Relaxed structures: amorphous Ti62La28Nb10 oxide

A learned potential made each cell by melting and quenching, and DFT then relaxed it at 0 K.

A cell of the glass, with its volume free (La9Nb3O63Ti21), relaxed in r2SCAN+rVV10:
96
Lattice="10.869 0 0 0 10.869 0 0 0 10.869" pbc="T T T"
Ti 5.172 7.725 0.129
O 6.768 0.605 0.24
O 8.747 3.771 0.226
Nb 7.656 5.284 0.201
O 10.851 8.544 0.245
Ti 4.926 3.867 0.627
Nb 4.771 0.432 0.696
Ti 10.429 2.675 0.732
O 1.253 6.013 0.689
O 8.923 6.484 0.946
Ti 8.749 8.468 1.077
O 3.414 4.794 1.197
O 9.188 10.453 1.278
O 4.851 2.265 1.357
O 6.306 4.955 1.527
O 4.333 7.268 1.666
O 7.118 8.483 1.702
O 3.493 10.541 1.914
O 10.52 3.997 2.011
O 0.333 1.631 2.06
Nb 7.689 0.475 2.167
La 1.057 9.918 2.229
O 7.988 2.215 2.504
Ti 2.897 6.208 2.53
O 5.836 0.066 2.688
O 9.81 8.511 2.688
O 1.748 7.534 2.805
La 10.574 6.2 2.881
Ti 0.685 3.006 3.321
O 1.708 4.721 3.392
La 6.077 6.971 3.476
O 8.426 5.536 3.777
Ti 4.329 10.393 3.765
O 8.335 10.689 3.804
O 3.947 6.044 3.991
O 2.514 9.843 4.21
O 1.988 2.024 4.261
Ti 9.213 9.17 4.413
O 4.739 8.809 4.532
O 0.164 10.568 4.479
O 10.279 3.036 4.586
La 7.832 3.401 4.631
O 7.74 8.149 4.633
O 5.294 3.175 4.939
O 10.166 7.514 5.062
Ti 1.583 0.452 5.244
O 4.043 0.615 5.225
La 3.09 4.351 5.376
Ti 8.494 6.495 5.45
O 6.649 0.843 5.707
O 6.688 5.996 5.671
Ti 3.141 8.671 5.818
Ti 5.158 1.871 6.096
O 9.203 4.799 6.244
O 9.166 9.83 6.234
O 1.08 4.347 6.41
O 2.072 7.264 6.386
Ti 10.701 3.132 6.532
Ti 8.128 0.403 6.634
O 8.868 2.035 6.603
O 0.866 1.555 6.706
O 2.133 10.013 6.714
O 4.237 8.087 7.151
La 10.821 8.468 7.218
O 3.657 2.51 7.275
O 8.684 7.067 7.251
O 6.119 2.851 7.573
O 4.247 5.233 7.568
La 6.302 6.824 7.865
Ti 9.484 5.405 8.031
Ti 3.011 6.961 8.158
O 10.136 3.678 8.312
O 6.454 9.033 8.261
O 7.65 0.415 8.417
Ti 4.643 3.641 8.377
O 10.686 10.389 8.586
La 1.934 0.728 8.718
O 7.994 5.179 9.001
O 10.477 6.684 8.979
O 1.871 8.2 8.999
La 8.038 2.615 9.072
O 2.002 5.626 9.128
O 4.234 7.093 9.602
Ti 6.987 9.972 9.592
O 3.938 0.801 10.003
O 3.63 3.554 9.967
O 6.061 3.984 10.009
O 8.54 9.162 10.122
Ti 0.821 7.211 10.2
Ti 10.241 10.499 10.319
O 9.647 1.421 10.383
O 6.676 6.885 10.383
O 0.997 3.164 10.562
Ti 2.13 4.57 10.603
O 5.323 9.509 10.698
O 1.059 0.02 10.821

A cell of the glass, with its volume free (La10Nb4O67Ti21), relaxed in r2SCAN+rVV10:
102
Lattice="10.8557 0 0 0 10.8557 0 0 0 10.8557" pbc="T T T"
La 1.192 4.204 0.333
O 10.69 1.514 0.402
O 4.614 8.769 0.449
Ti 4.393 2.39 0.701
O 3.74 4.237 0.721
O 7.036 4.899 0.794
O 2.359 1.896 0.867
La 6.483 7.267 0.944
O 7.046 9.869 1.205
O 6.189 1.932 1.271
O 8.747 7.966 1.713
Ti 9.016 9.736 1.695
La 8.546 3.435 1.818
O 0.03 10.235 1.8
Nb 0.882 1.291 1.953
Ti 6.48 0.382 2.188
O 8.481 0.814 2.178
O 0.157 3.07 2.312
O 4.428 6.362 2.361
O 4.233 2.787 2.572
Ti 3.722 4.637 2.651
La 3.514 8.809 2.684
O 1.928 4.936 2.795
O 4.72 0.107 2.854
O 2.037 10.676 3.001
O 9.796 5.024 3.062
O 5.846 8.244 3.317
O 7.089 5.727 3.501
O 9.408 9.591 3.667
Ti 0.447 9.886 3.702
O 10.706 1.026 3.815
O 2.125 2.21 3.811
Ti 0.444 4.33 3.806
O 1.262 8.218 3.798
O 7.014 0.002 4.039
Ti 3.902 1.433 3.987
Ti 5.545 6.417 4
La 9.022 7.108 3.969
Ti 8.784 0.817 4.168
O 8.337 2.533 4.155
O 4.689 4.71 4.297
Ti 6.149 9.41 4.869
O 5.105 2.158 5.032
O 0.19 5.902 4.99
O 4.233 9.169 5.047
O 2.973 6.494 5.056
Ti 1.265 1.418 5.293
O 0.436 3.265 5.384
Ti 1.475 7.276 5.415
La 6.98 3.817 5.547
O 7.397 8.393 5.529
O 3.04 0.667 5.598
O 0.553 10.437 5.587
O 5.494 6.574 5.838
O 8.853 0.267 6.002
O 8.361 5.792 5.994
O 10.331 7.978 6.015
O 2.827 3.862 6.324
Ti 3.997 5.343 6.336
O 5.785 10.415 6.602
O 2.229 8.564 6.68
Ti 9.989 9.629 6.694
Ti 9.982 5.949 6.819
Ti 3.684 9.705 6.755
O 6.909 1.992 7.107
O 5.328 4.318 7.118
O 1.265 1.783 7.173
Ti 7.34 0.29 7.307
O 1.063 5.806 7.319
La 4.371 2.137 7.401
Nb 1.15 3.738 7.396
O 9.997 4.15 7.407
La 6.896 7.003 7.704
O 8.446 9.395 7.796
O 3.608 6.115 7.952
O 3.28 0.124 8.174
O 9.412 6.936 8.192
O 4.425 8.768 8.317
O 0.039 9.523 8.325
O 9.303 1.354 8.717
O 7.827 4.632 8.663
O 2.717 3.681 8.828
La 1.793 7.618 8.868
O 6.846 0.224 9.165
O 0.419 3.13 9.152
Ti 9.333 3.517 9.207
La 0.959 0.697 9.309
Ti 3.839 5.036 9.523
Nb 9.369 8.469 9.518
O 5.584 5.863 9.709
O 5.099 3.235 9.82
O 7.633 7.841 9.871
Nb 4.087 9.909 9.895
Ti 6.621 4.296 10.011
Ti 8.248 0.856 10.054
O 2.517 6.006 10.328
O 2.294 9.653 10.256
O 7.943 2.689 10.366
O 10.739 7.65 10.358
O 4.385 0.767 10.571
O 9.246 10.138 10.598
O 9.774 4.432 10.68

A cell of the glass, with its volume free (La9Nb3O63Ti21), relaxed in r2SCAN+rVV10:
96
Lattice="10.7825 0 0 0 10.7825 0 0 0 10.7825" pbc="T T T"
O 3.301 2.28 0.011
Ti 9.319 5.187 0.103
O 6.389 8.323 0.054
O 8.789 3.367 0.326
Ti 6.248 6.216 0.263
O 6.077 4.228 0.369
Ti 0.95 6.818 0.425
Ti 0.403 0.815 0.609
Ti 2.127 3.816 0.57
O 10.15 10.024 0.699
O 9.964 7.048 0.798
Ti 6.96 2.833 0.987
O 0.645 2.863 1.061
O 2.292 5.654 1.189
O 7.833 5.97 1.242
La 3.851 8.507 1.159
O 4.898 6.363 1.424
O 4.868 10.624 1.385
O 1.994 0.488 1.491
O 1.585 8.182 1.497
O 7.513 0.101 1.579
Ti 3.907 1.592 1.598
O 9.965 1.242 2.071
O 5.593 2.216 2.082
O 3.236 3.569 2.065
O 9.992 4.979 2.268
Ti 9.073 10.323 2.307
Ti 9.826 3.087 2.362
O 8.396 8.531 2.424
O 7.906 3.161 2.748
Ti 3.589 5.449 2.74
Nb 8.804 6.79 2.783
O 3.219 7.162 3.269
O 3.505 1.306 3.39
O 10.687 6.96 3.421
Ti 1.328 8.277 3.38
O 0.315 9.823 3.356
Ti 1.837 0.294 3.484
O 2.838 9.564 3.551
La 6.005 0.288 3.732
O 7.569 5.8 3.749
O 4.966 4.766 3.794
O 10.637 3.256 3.948
Ti 6.72 4.077 3.928
O 8.492 0.109 4.064
O 2.138 4.906 4.093
Ti 0.334 5.06 4.067
O 6.057 8.688 4.543
O 5.886 2.425 4.74
O 8.752 7.787 5.029
O 1.585 1.101 5.061
La 3.309 2.969 5.117
O 1.431 7.83 5.208
La 3.797 8.401 5.431
O 7.554 4.043 5.542
O 10.415 5.625 5.618
O 4.511 10.74 5.664
Ti 9.204 10.686 5.792
Ti 10.423 7.709 5.901
Ti 7.126 8.329 5.921
O 10.615 9.642 6.199
Ti 6.385 2.907 6.537
O 7.837 9.857 6.634
O 9.629 1.288 6.834
O 4.809 3.662 6.856
O 1.738 3.254 7.004
O 6.688 6.85 6.974
La 8.556 5.354 7.243
O 3.765 6.779 7.232
O 5.403 8.93 7.328
Ti 4.906 0.104 7.447
La 1.32 0.661 7.377
O 6.347 1.254 7.413
O 9.732 7.531 7.539
O 2.401 9.212 7.49
O 1.303 6.158 7.71
O 3.568 1.254 7.86
O 7.231 3.559 8.11
Ti 5.173 7.271 8.192
Nb 1.119 4.431 8.281
O 10.106 3.86 8.352
Ti 2.355 7.687 8.376
La 8.669 1.863 8.914
La 4.818 3.241 9.186
O 5.646 5.883 9.345
O 5.082 10.444 9.444
O 2.602 4.265 9.516
O 0.244 1.049 9.598
O 8.483 6.066 9.588
O 3.757 7.82 9.559
O 7.979 10.33 9.594
O 0.979 7.86 9.708
La 9.314 8.437 9.677
O 6.591 1.694 10.379
O 0.375 5.119 10.378
Nb 6.423 10.307 10.646

A cell of the glass, with its volume free (La10Nb4O67Ti21), relaxed in r2SCAN+rVV10:
102
Lattice="11.007 0 0 0 11.007 0 0 0 11.007" pbc="T T T"
O 1.854 0.274 0.034
O 4.453 10.407 0.043
O 2.289 5.59 0.542
O 4.214 7.55 0.497
Ti 9.851 8.189 0.6
O 9.536 6.252 0.651
O 7.299 0.589 0.809
O 9.55 3.471 0.983
La 2.149 9.046 0.962
La 5.917 8.973 1.35
O 8.581 9.218 1.412
O 6.719 3.622 1.544
Ti 3.848 6.028 1.451
La 0.362 5.074 1.617
O 3.953 1.383 1.705
O 1.256 2.634 1.787
O 0.069 7.915 1.935
O 10.296 0.833 2.025
Nb 5.757 1.603 1.977
O 5.847 6.307 2.132
Ti 8.694 0.058 2.223
Ti 8.799 3.217 2.556
O 3.833 9.553 2.639
O 4.196 4.464 2.678
O 2.855 6.878 2.753
O 5.989 10.955 2.868
O 7.882 1.698 3.019
Ti 6.109 4.797 2.99
O 1.436 10.768 2.974
Nb 0.92 1.649 3.288
O 8.107 4.684 3.493
O 10.354 3.075 3.587
O 5.454 2.571 3.674
O 8.664 10.326 3.816
O 10.869 5.843 3.892
Ti 3.034 10.48 3.884
O 2.906 1.521 4.01
Ti 3.585 3.321 4.126
La 9.942 8.277 4.117
O 1.677 3.551 4.175
Ti 3.27 7.214 4.552
O 7.727 7.2 4.58
O 4.91 7.891 4.729
O 2.313 8.877 4.787
Ti 0.155 4.421 4.855
O 6.099 5.06 4.871
La 6.871 0.655 5.048
O 3.24 5.398 5.03
O 0.597 1.189 5.306
Ti 8.19 5.474 5.336
Ti 6.473 7.964 5.726
O 3.834 10.694 5.689
O 9.582 4.197 5.814
O 10.596 9.55 5.756
O 4.028 3.248 5.922
O 7.055 9.61 6.053
O 9.479 6.777 6.21
Ti 5.846 4.042 6.409
O 8.879 0.795 6.527
O 0.922 5.195 6.477
O 6.633 2.442 6.578
O 3.009 7.289 6.584
Ti 3.086 9.233 6.614
Nb 10.623 0.158 6.688
O 7.463 4.872 6.901
Nb 2.967 5.213 7.019
La 2.566 1.547 7.082
Ti 10.573 6.078 7.429
O 6.676 7.412 7.393
O 1.705 10.14 7.393
O 4.842 5.113 7.566
La 8.798 2.924 7.716
O 4.497 9.176 7.857
O 0.307 1.593 7.953
O 2.439 3.689 8.023
O 0.321 7.451 8.242
La 8.016 9.357 8.259
O 10.263 10.122 8.344
O 9.546 5.149 8.669
O 6.565 0.239 8.843
O 2.698 6 8.772
Ti 0.84 9.064 8.91
O 3.838 0.753 8.958
La 4.905 7.006 9.16
Ti 4.968 10.291 9.269
O 7.103 3.213 9.431
O 2.438 8.782 9.617
O 8.953 1.42 9.705
O 8.846 7.757 9.808
Ti 2.32 4.46 9.925
O 6.198 8.892 9.932
Ti 7.22 1.397 10.113
Ti 8.67 6.017 10.072
O 0.587 4.24 10.218
O 6.906 5.711 10.318
O 2.659 2.712 10.418
La 0.156 1.875 10.644
O 0.041 9.151 10.638
O 4.476 4.826 10.66
Ti 6.073 4.024 10.767
Ti 3.421 1.124 10.862
O 5.509 2.13 10.96

A cell of the glass, with its volume free (La9Nb3O63Ti21), relaxed in r2SCAN+rVV10:
96
Lattice="10.7916 0 0 0 10.7916 0 0 0 10.7916" pbc="T T T"
O 2.786 1.799 0.093
O 7.22 4.891 0.439
O 1.058 10.287 0.382
O 9.843 3.967 0.493
La 6.88 7.889 0.735
Ti 9.912 10.492 0.7
Ti 8.996 2.434 0.991
O 8.973 6.64 1.039
O 5.299 3.452 1.147
Ti 1.542 8.678 1.186
O 1.928 4.102 1.314
O 5.352 9.621 1.27
O 10.518 1.511 1.436
O 8.396 0.347 1.541
O 0.87 6.985 1.673
O 10.43 9.173 2.097
Ti 6.573 4.162 2.25
La 1.862 1.79 2.303
O 4.367 0.977 2.357
Ti 9.794 7.31 2.411
O 2.71 9.293 2.418
O 8.206 3.247 2.458
O 6.485 6.018 2.647
Ti 1.215 5.261 2.687
Ti 4.378 9.89 2.714
O 8.101 8.156 2.868
O 10.27 5.836 3.42
O 5.944 3.327 3.732
O 0.768 3.586 3.717
O 2.457 5.886 3.682
La 8.834 10.344 3.785
O 5.157 8.477 3.911
Ti 4.807 1.896 4.028
O 3.216 2.708 4.133
O 1.006 0.558 4.209
Nb 6.642 7.035 4.256
O 6.43 0.446 4.352
O 3.923 10.709 4.646
La 9.237 3.971 4.668
O 8.639 1.598 5.001
O 5.459 5.985 5.144
O 8.269 6.393 5.066
O 7.285 8.842 5.168
Ti 1.703 3.228 5.434
Ti 5.581 9.824 5.373
Ti 2.079 0.073 5.468
O 1.889 8.847 5.494
O 9.954 8.897 5.472
La 3.34 6.96 5.571
O 5.221 1.993 5.863
Nb 7.135 1.574 6.13
O 0.046 3.568 6.23
O 2.493 4.608 6.329
Ti 8.628 7.865 6.282
O 2.318 1.752 6.403
O 7.404 3.414 6.511
O 4.515 9.031 6.671
Ti 0.608 8.729 6.81
O 6.412 10.63 6.903
O 6.94 7.263 7.034
O 0.873 10.528 6.954
La 4.689 3.801 7.18
O 10.047 7.114 7.273
O 2.03 7.365 7.696
O 8.365 1.351 7.773
O 4.418 6.198 7.771
O 8.618 9.172 7.839
La 0.509 5.033 8.005
Ti 5.218 9.84 8.266
O 6.002 2.202 8.397
Ti 6.219 6.688 8.465
Ti 7.65 2.972 8.604
O 6.391 4.738 8.709
O 9.006 4.332 8.773
O 0.323 8.954 8.805
O 3.925 0.026 8.942
Ti 8.349 10.606 8.925
La 1.438 0.648 9.086
Ti 9.677 7.956 9.137
O 1.229 3.066 9.173
Nb 3.217 7.025 9.176
O 5.156 8.198 9.151
O 7.789 6.928 9.515
O 6.629 10.418 9.534
O 4.153 3.584 9.585
O 2.351 5.478 9.639
O 9.816 0.618 9.808
O 10.394 6.387 9.781
O 7.69 2.32 10.376
Ti 2.436 3.569 10.396
Ti 5.528 4.602 10.401
Ti 8.949 5.29 10.399
O 8.917 9.161 10.448
O 4.884 6.232 10.527
O 2.631 8.181 10.547
La 5.203 1.227 10.734

A cell of the glass, with its volume free (La10Nb4O67Ti21), relaxed in r2SCAN+rVV10:
102
Lattice="11.0121 0 0 0 11.0121 0 0 0 11.0121" pbc="T T T"
O 10.747 3.822 0.043
O 6.436 1.514 0.186
O 10.711 0.509 0.553
O 4.628 8.56 0.604
O 2.45 4.377 0.722
O 9.299 6.671 0.695
Nb 4.865 0.65 0.807
Ti 9.061 3.212 0.811
O 7.653 4.266 0.753
O 7.354 8.582 0.767
O 3.998 2.222 1.117
Ti 9.066 8.612 1.089
O 0.513 5.89 1.526
Ti 2.229 6.696 1.523
O 3.253 10.867 1.841
La 5.153 4.211 1.857
O 8.846 1.797 2.023
O 1.019 2.038 1.971
Ti 1.019 3.886 2.007
Nb 5.666 8.488 2.039
O 6.074 10.618 2.125
O 1.811 8.29 2.172
O 6.17 6.68 2.341
O 9.062 10.26 2.286
O 10.09 4.071 2.381
Ti 10.698 0.706 2.494
Ti 9.721 6.018 2.549
O 3.466 5.974 2.618
Ti 7.405 0.875 2.712
O 9.346 7.872 2.939
Ti 2.586 9.725 3.009
O 6.376 2.301 3.055
O 0.877 10.572 3.121
O 8.208 5.373 3.417
O 4.339 8.773 3.393
O 1.494 3.958 3.722
Ti 8.619 9.425 3.911
O 6.945 8.596 3.951
O 4.359 3.721 4.085
O 10.341 1.391 4.157
O 10.707 6.037 4.17
Ti 7.044 6.65 4.174
O 7.797 0.105 4.352
La 9.749 3.705 4.738
O 2.926 10.392 4.779
Ti 5.678 2.749 4.893
La 3.242 5.611 4.876
O 5.638 6.166 5.022
La 1.84 1.624 5.058
O 5.047 1.17 5.232
O 1.445 8.011 5.178
O 9.885 9.284 5.183
Ti 10.676 7.511 5.257
O 7.456 3.214 5.403
La 5.342 9.972 5.418
O 8.43 7.003 5.576
Ti 2.101 9.451 6.257
La 9.659 0.443 6.421
O 10.992 2.481 6.353
O 0.971 10.804 6.465
O 1.626 5.3 6.557
O 5.347 3.525 6.72
O 9.105 4.537 6.892
O 7.379 9.889 6.862
O 3.008 1.86 7.017
O 10.614 6.895 6.969
O 3.796 9.349 7.024
Ti 7.284 3.775 7.244
Ti 8.708 6.357 7.257
O 7.053 5.645 7.713
O 8.24 2.136 7.759
Ti 4.379 2.431 7.903
Ti 1.412 6.352 7.933
O 1.547 8.355 7.863
O 9.866 10.022 8.348
O 5.617 1.163 8.399
La 10.537 3.324 8.453
O 3.261 6.243 8.459
O 8.523 7.659 8.637
Nb 7.621 9.337 8.579
O 0.083 1.176 9.108
O 6.634 3.553 9.102
O 6.048 8.542 9.1
Ti 0.235 8.999 9.165
O 3.432 3.265 9.315
O 1.127 5.013 9.279
Ti 7.06 1.805 9.386
O 9.336 5.301 9.4
La 3.647 8.754 9.383
O 7.86 10.927 9.628
O 0.239 7.247 9.704
Ti 9.761 0.357 10.044
Nb 3.202 5.038 10.024
O 1.509 9.908 9.997
La 7.145 6.043 10.133
O 4.005 0.093 10.294
O 8.909 2.116 10.271
Ti 10.651 5.735 10.557
O 4.937 5.274 10.695
O 9.882 9.34 10.686
La 1.853 1.18 10.795
O 2.716 6.887 10.824
